Relaxed crystal structures

Hf3ZrBN3 (Pm-3m), relaxed in r2SCAN:
{"group": "Pm-3m", "cell": {"a": 4.608}, "sites": [["Hf", "3c", 0, 0.5, 0.5], ["Zr", "1a", 0, 0, 0], ["B", "1b", 0.5, 0.5, 0.5], ["N", "3d", 0.5, 0, 0]]}

ZrOs2Zn (Fm-3m), relaxed in r2SCAN:
{"group": "Fm-3m", "cell": {"a": 6.297}, "sites": [["Zr", "4a", 0, 0, 0], ["Zn", "4b", 0.5, 0.5, 0.5], ["Os", "8c", 0.25, 0.25, 0.25]]}

ZrTiRe2 (Fm-3m), relaxed in r2SCAN:
{"group": "Fm-3m", "cell": {"a": 6.396}, "sites": [["Zr", "4a", 0, 0, 0], ["Ti", "4b", 0.5, 0.5, 0.5], ["Re", "8c", 0.25, 0.25, 0.25]]}

ZrTiHgZn (F-43m), relaxed in r2SCAN:
{"group": "F-43m", "cell": {"a": 6.677}, "sites": [["Zr", "4a", 0, 0, 0], ["Ti", "4b", 0.5, 0.5, 0.5], ["Zn", "4c", 0.25, 0.25, 0.25], ["Hg", "4d", 0.75, 0.75, 0.75]]}

HfZrZn2 (Fm-3m), relaxed in r2SCAN:
{"group": "Fm-3m", "cell": {"a": 6.602}, "sites": [["Zr", "4a", 0, 0, 0], ["Hf", "4b", 0.5, 0.5, 0.5], ["Zn", "8c", 0.25, 0.25, 0.25]]}

Hf2Zr2Zn3Ga (Fmmm), relaxed in r2SCAN:
{"group": "Fmmm", "cell": {"a": 9.301, "b": 9.294, "c": 6.701}, "sites": [["Ga", "4a", 0, 0, 0], ["Zn", "4b", 0, 0, 0.5], ["Zn", "8e", 0.25, 0.25, 0], ["Zr", "8c", 0, 0.25, 0.25], ["Hf", "8d", 0.25, 0, 0.25]]}

Hf2Zr2Zn3 (I4/mmm), relaxed in r2SCAN:
{"group": "I4/mmm", "cell": {"a": 3.276, "c": 24.575}, "sites": [["Zn", "2a", 0, 0, 0], ["Zn", "4e", 0, 0, 0.1392], ["Zr", "4e", 0, 0, 0.4304], ["Hf", "4e", 0, 0, 0.2907]]}

Hf3ZrTiZn4 (I4mm), no spin, relaxed in r2SCAN:
{"group": "I4mm", "cell": {"a": 3.247, "c": 30.491}, "sites": [["Zr", "2a", 0, 0, 0], ["Zn", "2a", 0, 0, 0.5569], ["Zn", "2a", 0, 0, 0.4431], ["Hf", "2a", 0, 0, 0.1114], ["Hf", "2a", 0, 0, 0.8889], ["Zn", "2a", 0, 0, 0.6659], ["Zn", "2a", 0, 0, 0.3328], ["Hf", "2a", 0, 0, 0.223], ["Ti", "2a", 0, 0, 0.7836]]}
